Relaxed structures: Fd-3m LaRh2(100) on I4/mcm Zr2Si(101)

4 cells of LaRh2(100) on 4 of Zr2Si(101), with [011] along [1-1-1]; the film is strained by −0.3% and −3.4% in the plane and +2.5% along its normal. The learned potential PET-MAD placed the film on the substrate, for up to three pairs of terminations. DFT then relaxed up to 6 Å on each side of the interface, with the rest of the substrate held and the rest of the film rigid, and the same atoms of each slab alone.

The interface (28 La, 56 Rh, 24 Si and 48 Zr atoms), relaxed in r2SCAN+rVV10:
156
Lattice="5.3747 0 0 -0.1802 20.8617 0 0 0 38.4" pbc="T T F"
Zr 0.395 3.161 6.804
Zr 1.694 8.377 6.804
Zr 2.992 13.592 6.804
Zr 4.291 18.808 6.804
Si 0.422 0.385 7.016
Si 1.72 5.601 7.016
Si 3.019 10.816 7.016
Si 4.317 16.032 7.016
Zr 3.122 1.077 7.501
Zr 4.421 6.293 7.501
Zr 0.345 11.508 7.501
Zr 1.644 16.724 7.501
Zr 3.167 3.783 8.706
Zr 4.465 8.998 8.706
Zr 0.389 14.214 8.706
Zr 1.688 19.429 8.706
Si 0.476 4.581 9.124
Si 1.775 9.796 9.124
Si 3.074 15.011 9.124
Si 4.372 20.227 9.124
Zr 0.58 1.792 9.484
Zr 1.879 7.008 9.484
Zr 3.177 12.223 9.484
Zr 4.476 17.439 9.484
Zr 3.154 1.128 10.798
Zr 4.452 6.343 10.798
Zr 0.376 11.559 10.798
Zr 1.675 16.774 10.798
Si 4.547 3.555 11.179
Si 0.471 8.771 11.179
Si 1.769 13.986 11.179
Si 3.068 19.202 11.179
Zr 1.858 4.331 11.564
Zr 3.156 9.546 11.564
Zr 4.455 14.762 11.564
Zr 0.379 19.977 11.564
Zr 0.568 1.754 12.864
Zr 1.874 6.972 12.853
Zr 3.176 12.189 12.866
Zr 4.431 17.399 12.851
Si 3.251 2.537 13.238
Si 4.56 7.754 13.221
Si 1.741 18.177 13.231
Si 0.48 12.968 13.253
Zr 4.65 4.95 13.635
Zr 0.591 10.173 13.635
Zr 1.841 15.386 13.648
Zr 3.158 20.595 13.629
Zr 1.854 4.301 14.938
Zr 3.177 9.526 14.924
Zr 0.359 19.938 14.927
Zr 4.404 14.727 14.953
Si 1.952 1.51 15.341
Si 3.25 6.741 15.321
Si 4.583 11.956 15.341
Si 0.387 17.186 15.307
Zr 4.639 2.265 15.646
Zr 0.579 7.513 15.613
Zr 1.899 12.69 15.684
Zr 3.088 17.907 15.651
Zr 4.597 4.939 16.958
Zr 0.701 10.173 16.994
Zr 1.717 15.396 16.99
Zr 3.207 20.573 16.97
Si 0.649 0.438 17.342
Si 1.857 5.732 17.339
Si 3.397 10.883 17.351
Si 4.365 16.123 17.384
Zr 0.468 18.531 17.848
Zr 3.479 7.983 17.934
Zr 4.653 13.337 17.895
Zr 2.011 2.764 17.996
Rh 4.724 2.635 18.421
Rh 0.698 7.756 18.413
Rh 2.045 12.552 18.54
Rh 2.914 17.793 18.581
Rh 3.037 4.845 19.202
Rh 2.827 15.074 19.231
Rh 2.039 20.433 19.168
Rh 2.25 9.884 19.282
La 0.181 5.529 20.144
La 5.03 10.741 20.094
La 5.045 0.403 20.182
La 0.033 16.074 20.177
Rh 1.308 2.998 20.793
Rh 3.943 8.156 20.767
Rh 3.828 13.319 20.887
Rh 1.117 13.495 20.85
Rh 1.143 18.577 20.86
Rh 3.812 18.728 20.914
Rh 3.935 3.043 21.057
Rh 1.293 8.251 21.108
La 2.437 10.943 22.03
La 2.61 16.133 22.036
La 2.498 0.495 22.058
La 2.737 5.727 22.058
Rh 5.309 1.747 22.945
Rh -0.027 4.328 22.927
Rh 5.278 6.953 22.95
Rh 5.167 9.537 22.926
Rh 5.229 12.172 22.91
Rh 5.195 14.754 22.921
Rh 5.178 17.397 22.921
Rh 5.153 19.98 22.921
La 2.526 13.501 23.94
La 2.47 18.704 23.937
La 2.606 3.071 23.97
La 2.566 8.294 23.968
Rh 1.29 0.434 24.883
Rh 3.977 0.435 24.882
Rh 1.245 5.65 24.883
Rh 3.932 5.65 24.882
Rh 1.2 10.865 24.883
Rh 3.887 10.866 24.882
Rh 1.154 16.08 24.883
Rh 3.842 16.081 24.882
La 5.298 3.04 25.845
La 5.253 8.256 25.845
La 5.208 13.471 25.845
La 5.163 18.686 25.845
Rh 2.6 4.337 26.849
Rh 2.555 9.552 26.849
Rh 2.51 14.768 26.849
Rh 2.465 19.983 26.849
Rh 2.624 1.735 26.856
Rh 2.579 6.95 26.856
Rh 2.534 12.166 26.856
Rh 2.489 17.381 26.856
La 5.318 0.431 27.796
La 5.273 5.647 27.796
La 5.228 10.862 27.796
La 5.183 16.078 27.796
Rh 1.262 3.034 28.832
Rh 3.955 3.036 28.838
Rh 1.217 8.249 28.832
Rh 3.91 8.251 28.838
Rh 1.172 13.465 28.832
Rh 3.865 13.467 28.838
Rh 1.127 18.68 28.832
Rh 3.82 18.682 28.838
La 2.628 0.42 29.666
La 2.583 5.636 29.666
La 2.538 10.851 29.666
La 2.493 16.066 29.666
Rh 5.308 1.678 30.704
Rh 5.292 4.385 30.716
Rh 5.263 6.893 30.704
Rh 5.247 9.6 30.716
Rh 5.218 12.108 30.704
Rh 5.202 14.816 30.716
Rh 5.173 17.324 30.704
Rh 5.157 20.031 30.716
La 2.605 3.026 31.62
La 2.56 8.241 31.62
La 2.515 13.457 31.62
La 2.469 18.672 31.62

The strained slab of Fd-3m LaRh2(100) alone (28 La and 56 Rh atoms), relaxed in r2SCAN+rVV10:
84
Lattice="5.3747 0 0 -0.1802 20.8617 0 0 0 25.6" pbc="T T F"
Rh 2.601 1.754 6.61
Rh 2.627 4.373 6.607
Rh 2.556 6.969 6.61
Rh 2.582 9.589 6.607
Rh 2.511 12.184 6.61
Rh 2.537 14.804 6.607
Rh 2.466 17.4 6.61
Rh 2.492 20.02 6.607
La 5.319 0.458 6.983
La 5.274 5.674 6.983
La 5.229 10.889 6.983
La 5.184 16.104 6.983
Rh 1.234 3.072 8.398
Rh 3.993 3.061 8.399
Rh 1.188 8.288 8.398
Rh 3.948 8.276 8.399
Rh 1.143 13.503 8.398
Rh 3.903 13.492 8.399
Rh 1.098 18.719 8.398
Rh 3.858 18.707 8.399
La 2.634 0.458 9.28
La 2.589 5.674 9.28
La 2.544 10.889 9.28
La 2.499 16.104 9.28
Rh 5.316 1.729 10.269
Rh 5.286 4.401 10.272
Rh 5.27 6.944 10.269
Rh 5.241 9.616 10.272
Rh 5.225 12.16 10.269
Rh 5.196 14.831 10.272
Rh 5.18 17.375 10.269
Rh 5.151 20.047 10.272
La 2.613 3.066 11.265
La 2.568 8.282 11.265
La 2.523 13.497 11.265
La 2.478 18.712 11.265
Rh 1.292 0.461 12.265
Rh 3.979 0.461 12.264
Rh 1.247 5.676 12.265
Rh 3.934 5.677 12.264
Rh 1.202 10.891 12.265
Rh 3.889 10.892 12.264
Rh 1.157 16.107 12.265
Rh 3.844 16.107 12.264
La 5.301 3.067 13.227
La 5.255 8.282 13.227
La 5.21 13.497 13.227
La 5.165 18.713 13.227
Rh 2.627 1.761 14.238
Rh 2.602 4.363 14.231
Rh 2.582 6.977 14.238
Rh 2.557 9.579 14.231
Rh 2.536 12.192 14.238
Rh 2.512 14.794 14.231
Rh 2.491 17.407 14.238
Rh 2.467 20.009 14.231
La 5.32 0.458 15.178
La 5.275 5.673 15.178
La 5.23 10.889 15.178
La 5.185 16.104 15.178
Rh 1.265 3.06 16.215
Rh 3.957 3.062 16.221
Rh 1.22 8.276 16.215
Rh 3.912 8.278 16.221
Rh 1.175 13.491 16.215
Rh 3.867 13.493 16.221
Rh 1.129 18.706 16.215
Rh 3.822 18.708 16.221
La 2.63 0.446 17.049
La 2.585 5.662 17.049
La 2.54 10.877 17.049
La 2.495 16.093 17.049
Rh 5.31 1.704 18.087
Rh 5.294 4.411 18.098
Rh 5.265 6.919 18.087
Rh 5.249 9.626 18.098
Rh 5.22 12.135 18.087
Rh 5.204 14.842 18.098
Rh 5.175 17.35 18.087
Rh 5.159 20.057 18.098
La 2.607 3.052 19.003
La 2.562 8.268 19.003
La 2.517 13.483 19.003
La 2.472 18.698 19.003

The interface (28 La, 56 Rh, 24 Si and 48 Zr atoms), relaxed in r2SCAN+rVV10:
156
Lattice="5.3747 0 0 -0.1802 20.8617 0 0 0 38.4" pbc="T T F"
Zr 0.395 3.161 6.714
Zr 1.694 8.377 6.714
Zr 2.992 13.592 6.714
Zr 4.291 18.808 6.714
Si 0.422 0.385 6.926
Si 1.72 5.601 6.926
Si 3.019 10.816 6.926
Si 4.317 16.032 6.926
Zr 3.122 1.077 7.411
Zr 4.421 6.293 7.411
Zr 0.345 11.508 7.411
Zr 1.644 16.724 7.411
Zr 3.167 3.783 8.616
Zr 4.465 8.998 8.616
Zr 0.389 14.214 8.616
Zr 1.688 19.429 8.616
Si 0.476 4.581 9.034
Si 1.775 9.796 9.034
Si 3.074 15.011 9.034
Si 4.372 20.227 9.034
Zr 0.58 1.792 9.393
Zr 1.879 7.008 9.393
Zr 3.177 12.223 9.393
Zr 4.476 17.439 9.393
Zr 3.154 1.128 10.708
Zr 4.452 6.343 10.708
Zr 0.376 11.559 10.708
Zr 1.675 16.774 10.708
Si 4.547 3.555 11.089
Si 0.471 8.771 11.089
Si 1.769 13.986 11.089
Si 3.068 19.202 11.089
Zr 1.858 4.331 11.474
Zr 3.156 9.546 11.474
Zr 4.455 14.762 11.474
Zr 0.379 19.977 11.474
Zr 0.581 1.755 12.759
Zr 1.864 6.959 12.773
Zr 3.159 12.188 12.772
Zr 4.435 17.405 12.762
Si 3.274 2.523 13.132
Si 4.547 7.757 13.132
Si 0.451 12.97 13.178
Si 1.747 18.16 13.159
Zr 3.162 20.583 13.541
Zr 4.645 4.951 13.556
Zr 0.581 10.166 13.551
Zr 1.862 15.373 13.553
Zr 1.851 4.271 14.782
Zr 0.326 19.945 14.782
Zr 3.172 9.514 14.89
Zr 4.413 14.753 14.92
Si 2.003 1.472 15.212
Si 4.554 11.971 15.221
Si 0.431 17.192 15.154
Si 3.241 6.701 15.262
Zr 0.541 7.496 15.535
Zr 4.674 2.324 15.551
Zr 1.874 12.687 15.607
Zr 3.118 17.924 15.617
Zr 0.612 10.145 16.753
Zr 1.734 15.373 16.79
Si 0.703 0.495 17.035
Si 1.902 5.67 17.066
Zr 3.231 20.653 17.2
Zr 4.554 5.004 17.329
Si 3.314 10.784 17.586
Si 4.3 15.981 17.732
Zr 0.292 18.411 17.694
Zr 2.219 2.732 17.774
Zr 4.678 13.202 17.831
Zr 3.217 8.022 17.861
Rh 4.978 2.38 18.275
Rh 0.493 7.485 18.27
Rh 1.954 12.813 18.295
Rh 2.823 18.047 18.256
La 0.84 10.285 19.585
La 1.405 15.607 19.658
La 1.566 5.204 19.85
La 0.965 20.789 19.798
Rh 3.481 1.185 20.099
Rh 3.643 11.502 20.087
Rh 4.022 19.523 20.116
Rh 3.887 3.804 20.184
Rh 4.218 6.372 20.199
Rh 3.867 14.217 20.191
Rh 4.204 16.86 20.2
Rh 3.728 8.875 20.473
La 1.073 12.959 21.373
La 1.052 2.546 21.489
La 1.278 18.165 21.457
La 1.232 7.814 21.56
Rh 5.301 5.089 22.337
Rh 2.447 10.393 22.302
Rh 5.103 10.422 22.322
Rh -0.124 15.509 22.295
Rh 2.596 15.619 22.339
Rh 2.67 5.154 22.423
Rh 2.434 20.762 22.366
Rh 5.056 20.785 22.395
La 3.831 2.518 23.329
La 3.794 12.975 23.271
La 3.896 18.173 23.309
La 3.909 7.749 23.368
Rh 1.258 1.234 24.282
Rh 1.237 3.844 24.293
Rh 1.213 6.449 24.282
Rh 1.192 9.059 24.293
Rh 1.168 11.664 24.282
Rh 1.147 14.275 24.293
Rh 1.123 16.88 24.282
Rh 1.101 19.49 24.293
La 3.913 5.146 25.281
La 3.868 10.362 25.281
La 3.823 15.577 25.281
La 3.778 20.793 25.281
Rh 2.592 2.536 26.243
Rh 5.279 2.537 26.244
Rh 2.547 7.752 26.243
Rh 5.234 7.753 26.244
Rh 2.502 12.967 26.243
Rh 5.189 12.968 26.244
Rh 2.457 18.183 26.243
Rh 5.144 18.183 26.244
La 1.225 5.079 27.215
La 1.18 10.294 27.215
La 1.135 15.509 27.215
La 1.09 20.725 27.215
Rh 3.94 1.256 28.221
Rh 3.938 3.841 28.225
Rh 3.895 6.471 28.221
Rh 3.893 9.056 28.225
Rh 3.85 11.687 28.221
Rh 3.848 14.272 28.225
Rh 3.805 16.902 28.221
Rh 3.803 19.487 28.225
La 1.311 2.405 29.21
La 1.266 7.62 29.21
La 1.221 12.836 29.21
La 1.176 18.051 29.21
Rh 2.577 5.075 30.115
Rh 5.263 5.15 30.055
Rh 2.532 10.291 30.115
Rh 5.218 10.366 30.055
Rh 2.487 15.506 30.115
Rh 5.172 15.581 30.055
Rh 2.442 20.721 30.115
Rh 5.127 20.796 30.055
La 4.056 2.504 31.4
La 4.011 7.719 31.4
La 3.966 12.934 31.4
La 3.921 18.15 31.4
Rh 1.019 3.531 31.713
Rh 0.974 8.747 31.713
Rh 0.929 13.962 31.713
Rh 0.884 19.177 31.713

The strained slab of Fd-3m LaRh2(100) alone (28 La and 56 Rh atoms), relaxed in r2SCAN+rVV10:
84
Lattice="5.3747 0 0 -0.1802 20.8617 0 0 0 25.92" pbc="T T F"
Rh 0.188 2.216 6.516
Rh 0.255 7.383 6.529
Rh 2.245 12.639 6.513
Rh 2.086 17.796 6.525
La 1.332 0.148 6.706
La 1.508 5.35 6.707
La 1.096 10.582 6.692
La 0.855 15.762 6.705
Rh 4.041 3.861 8.068
Rh 4.076 9.058 8.079
Rh 3.723 14.294 8.072
Rh 3.589 19.49 8.081
Rh 3.851 1.256 8.189
Rh 3.874 6.464 8.182
Rh 3.973 11.69 8.183
Rh 3.855 16.899 8.183
La 1.362 2.631 9.075
La 1.374 7.835 9.076
La 1.057 13.057 9.074
La 0.95 18.258 9.071
Rh 2.565 5.141 10.024
Rh 5.276 5.155 10.026
Rh -0.057 10.365 10.001
Rh 2.603 10.362 10.01
Rh 2.469 15.594 10.028
Rh 5.181 15.566 10.021
Rh 2.334 20.8 10.004
Rh 5.051 20.788 10.01
La 3.974 2.545 10.995
La 3.971 7.763 11.001
La 3.815 12.975 10.994
La 3.728 18.194 10.998
Rh 1.263 1.244 11.982
Rh 1.241 3.854 11.992
Rh 1.218 6.459 11.982
Rh 1.196 9.07 11.992
Rh 1.173 11.675 11.982
Rh 1.151 14.285 11.992
Rh 1.128 16.89 11.982
Rh 1.106 19.5 11.992
La 3.917 5.157 12.98
La 3.872 10.372 12.98
La 3.827 15.588 12.98
La 3.782 20.803 12.98
Rh 2.596 2.547 13.942
Rh 5.283 2.547 13.943
Rh 2.551 7.762 13.942
Rh 5.238 7.763 13.943
Rh 2.506 12.977 13.942
Rh 5.193 12.978 13.943
Rh 2.461 18.193 13.942
Rh 5.148 18.194 13.943
La 1.229 5.089 14.915
La 1.184 10.304 14.915
La 1.139 15.52 14.915
La 1.094 20.735 14.915
Rh 3.945 1.266 15.92
Rh 3.942 3.851 15.924
Rh 3.899 6.481 15.92
Rh 3.897 9.067 15.924
Rh 3.854 11.697 15.92
Rh 3.852 14.282 15.924
Rh 3.809 16.912 15.92
Rh 3.807 19.497 15.924
La 1.315 2.415 16.909
La 1.27 7.631 16.909
La 1.225 12.846 16.909
La 1.18 18.061 16.909
Rh 2.581 5.085 17.814
Rh 5.267 5.16 17.754
Rh 2.536 10.301 17.814
Rh 5.222 10.376 17.754
Rh 2.491 15.516 17.814
Rh 5.177 15.591 17.754
Rh 2.446 20.732 17.814
Rh 5.132 20.807 17.754
La 4.061 2.514 19.099
La 4.015 7.729 19.099
La 3.97 12.945 19.099
La 3.925 18.16 19.099
Rh 1.023 3.542 19.412
Rh 0.978 8.757 19.412
Rh 0.933 13.972 19.412
Rh 0.888 19.188 19.412

The interface (28 La, 56 Rh, 24 Si and 48 Zr atoms), relaxed in r2SCAN+rVV10:
156
Lattice="5.3747 0 0 -0.1802 20.8617 0 0 0 38.4" pbc="T T F"
Zr 0.395 3.161 6.713
Zr 1.694 8.377 6.713
Zr 2.992 13.592 6.713
Zr 4.291 18.808 6.713
Si 0.422 0.385 6.926
Si 1.72 5.601 6.926
Si 3.019 10.816 6.926
Si 4.317 16.032 6.926
Zr 3.122 1.077 7.41
Zr 4.421 6.293 7.41
Zr 0.345 11.508 7.41
Zr 1.644 16.724 7.41
Zr 3.167 3.783 8.615
Zr 4.465 8.998 8.615
Zr 0.389 14.214 8.615
Zr 1.688 19.429 8.615
Si 0.476 4.581 9.033
Si 1.775 9.796 9.033
Si 3.074 15.011 9.033
Si 4.372 20.227 9.033
Zr 0.58 1.792 9.393
Zr 1.879 7.008 9.393
Zr 3.177 12.223 9.393
Zr 4.476 17.439 9.393
Zr 3.154 1.128 10.707
Zr 4.452 6.343 10.707
Zr 0.376 11.559 10.707
Zr 1.675 16.774 10.707
Si 4.547 3.555 11.088
Si 0.471 8.771 11.088
Si 1.769 13.986 11.088
Si 3.068 19.202 11.088
Zr 1.858 4.331 11.473
Zr 3.156 9.546 11.473
Zr 4.455 14.762 11.473
Zr 0.379 19.977 11.473
Zr 0.565 1.75 12.82
Zr 1.857 6.955 12.76
Zr 3.17 12.193 12.757
Zr 4.464 17.418 12.771
Si 4.551 7.729 13.119
Si 0.492 12.963 13.129
Si 3.255 2.519 13.184
Si 1.777 18.196 13.154
Zr 4.64 4.939 13.549
Zr 0.567 10.167 13.505
Zr 1.886 15.394 13.516
Zr 3.175 20.605 13.575
Zr 3.139 9.484 14.748
Zr 1.825 4.27 14.829
Zr 4.473 14.718 14.794
Zr 0.373 19.957 14.875
Si 3.2 6.694 15.215
Si 4.531 11.942 15.196
Si 0.462 17.185 15.195
Si 1.942 1.486 15.318
Zr 0.506 7.509 15.56
Zr 1.836 12.77 15.589
Zr 3.156 17.985 15.605
Zr 4.614 2.301 15.674
Zr 0.511 10.124 16.838
Zr 1.877 15.446 16.832
Zr 4.517 4.975 17.017
Si 3.185 10.941 17.012
Si 4.609 16.124 17.116
Zr 3.091 20.579 17.14
Si 1.85 5.723 17.153
Si 0.608 0.456 17.354
Zr 3.232 8.2 17.607
Zr 1.993 3.005 17.728
Zr 4.586 13.332 17.661
Zr 0.611 18.56 17.689
Rh 2.041 13.987 18.865
Rh 4.482 10.475 18.959
Rh 3.015 5.68 19.263
La 0.377 7.224 19.344
Rh 0.468 16.369 19.276
La 4.585 2.05 19.412
Rh 1.973 0.749 19.565
La 3.17 16.841 19.599
La 1.93 11.516 19.719
Rh 1.654 18.961 20.12
Rh 2.575 8.439 20.231
Rh 2.077 3.374 20.351
La 4.752 14.15 20.988
La 4.571 19.875 20.974
La 4.982 4.524 21.318
La 4.873 9.602 21.509
Rh 0.73 1.656 22.03
Rh 3.66 6.808 22.042
Rh 0.461 17.235 21.964
Rh 3.405 1.667 22.078
Rh 1.018 6.968 22.225
Rh 3.427 12.135 22.285
Rh 0.807 12.219 22.328
Rh 3.155 17.406 22.275
La 1.99 14.845 23.087
La 1.897 20.003 23.083
La 2.257 4.29 23.19
La 2.168 9.495 23.281
Rh 4.817 0.373 24.027
Rh 4.851 2.988 24.041
Rh 4.896 5.622 24.142
Rh 4.813 8.218 24.092
Rh 4.71 16.038 24.053
Rh 4.737 18.643 24.069
Rh 4.806 10.864 24.214
Rh 4.729 13.464 24.182
La 2.174 1.696 25.109
La 2.129 6.912 25.109
La 2.084 12.127 25.109
La 2.039 17.342 25.109
Rh 0.807 4.306 26.072
Rh 3.495 4.306 26.071
Rh 0.762 9.521 26.072
Rh 3.45 9.522 26.071
Rh 0.717 14.736 26.072
Rh 3.405 14.737 26.071
Rh 0.672 19.952 26.072
Rh 3.36 19.952 26.071
La 4.859 1.696 27.079
La 4.814 6.912 27.079
La 4.769 12.127 27.079
La 4.724 17.342 27.079
Rh 2.162 3.016 28.043
Rh 2.117 8.232 28.043
Rh 2.071 13.447 28.043
Rh 2.026 18.662 28.043
Rh 2.183 0.371 28.051
Rh 2.138 5.587 28.051
Rh 2.093 10.802 28.051
Rh 2.048 16.017 28.051
La 4.833 4.303 29.073
La 4.788 9.518 29.073
La 4.743 14.734 29.073
La 4.698 19.949 29.073
Rh 0.876 1.695 29.962
Rh 3.471 1.696 29.964
Rh 0.831 6.91 29.962
Rh 3.426 6.912 29.964
Rh 0.786 12.126 29.962
Rh 3.381 12.127 29.964
Rh 0.741 17.341 29.962
Rh 3.335 17.343 29.964
La 2.142 4.309 31.331
La 2.097 9.524 31.331
La 2.052 14.74 31.331
La 2.007 19.955 31.331
Rh 4.864 0.379 31.737
Rh 4.859 3.003 31.741
Rh 4.819 5.595 31.737
Rh 4.814 8.219 31.741
Rh 4.774 10.81 31.737
Rh 4.769 13.434 31.741
Rh 4.729 16.026 31.737
Rh 4.724 18.65 31.741

The strained slab of Fd-3m LaRh2(100) alone (28 La and 56 Rh atoms), relaxed in r2SCAN+rVV10:
84
Lattice="5.3747 0 0 -0.1802 20.8617 0 0 0 25.92" pbc="T T F"
La 4.067 1.612 6.612
La 4.019 6.861 6.609
La 3.949 12.125 6.612
La 0.325 17.338 6.619
Rh 2.113 0.319 7.746
Rh 2.286 3.002 7.721
Rh 2.156 5.53 7.748
Rh 2.207 8.219 7.729
Rh 2.154 10.753 7.74
Rh 2.042 13.446 7.741
Rh 2.184 15.974 7.751
Rh 2.215 18.666 7.75
La 4.903 9.495 8.749
La 4.951 4.267 8.752
La 4.813 14.717 8.764
La 4.774 19.92 8.778
Rh 3.511 1.642 9.688
Rh 0.829 1.698 9.657
Rh 0.794 6.897 9.653
Rh 3.48 6.873 9.692
Rh 0.73 12.094 9.656
Rh 3.415 12.113 9.689
Rh 0.855 17.326 9.692
Rh 3.539 17.308 9.66
La 2.215 4.277 10.694
La 2.168 9.491 10.693
La 2.126 14.708 10.697
La 2.084 19.927 10.703
Rh 4.915 0.363 11.615
Rh 4.871 2.984 11.611
Rh 4.873 5.577 11.61
Rh 4.843 8.198 11.61
Rh 4.807 10.79 11.608
Rh 4.793 13.412 11.614
Rh 4.831 16.006 11.614
Rh 4.801 18.627 11.619
La 2.221 1.672 12.628
La 2.175 6.888 12.628
La 2.131 12.103 12.628
La 2.086 17.318 12.628
Rh 0.854 4.282 13.591
Rh 3.542 4.282 13.59
Rh 0.809 9.497 13.591
Rh 3.497 9.498 13.59
Rh 0.764 14.712 13.591
Rh 3.452 14.713 13.59
Rh 0.719 19.928 13.591
Rh 3.407 19.928 13.59
La 4.906 1.672 14.598
La 4.861 6.888 14.598
La 4.816 12.103 14.598
La 4.771 17.318 14.598
Rh 2.23 0.347 15.57
Rh 2.208 2.992 15.562
Rh 2.185 5.563 15.57
Rh 2.163 8.207 15.562
Rh 2.14 10.778 15.57
Rh 2.118 13.423 15.562
Rh 2.095 15.993 15.57
Rh 2.073 18.638 15.562
La 4.88 4.279 16.592
La 4.835 9.494 16.592
La 4.79 14.71 16.592
La 4.745 19.925 16.592
Rh 0.923 1.671 17.481
Rh 3.518 1.672 17.483
Rh 0.878 6.886 17.481
Rh 3.473 6.888 17.483
Rh 0.833 12.101 17.481
Rh 3.428 12.103 17.483
Rh 0.787 17.317 17.481
Rh 3.382 17.319 17.483
La 2.189 4.285 18.85
La 2.144 9.5 18.85
La 2.099 14.716 18.85
La 2.054 19.931 18.85
Rh 4.911 0.355 19.256
Rh 4.906 2.979 19.261
Rh 4.866 5.571 19.256
Rh 4.861 8.195 19.261
Rh 4.821 10.786 19.256
Rh 4.816 13.41 19.261
Rh 4.776 16.002 19.256
Rh 4.771 18.626 19.261
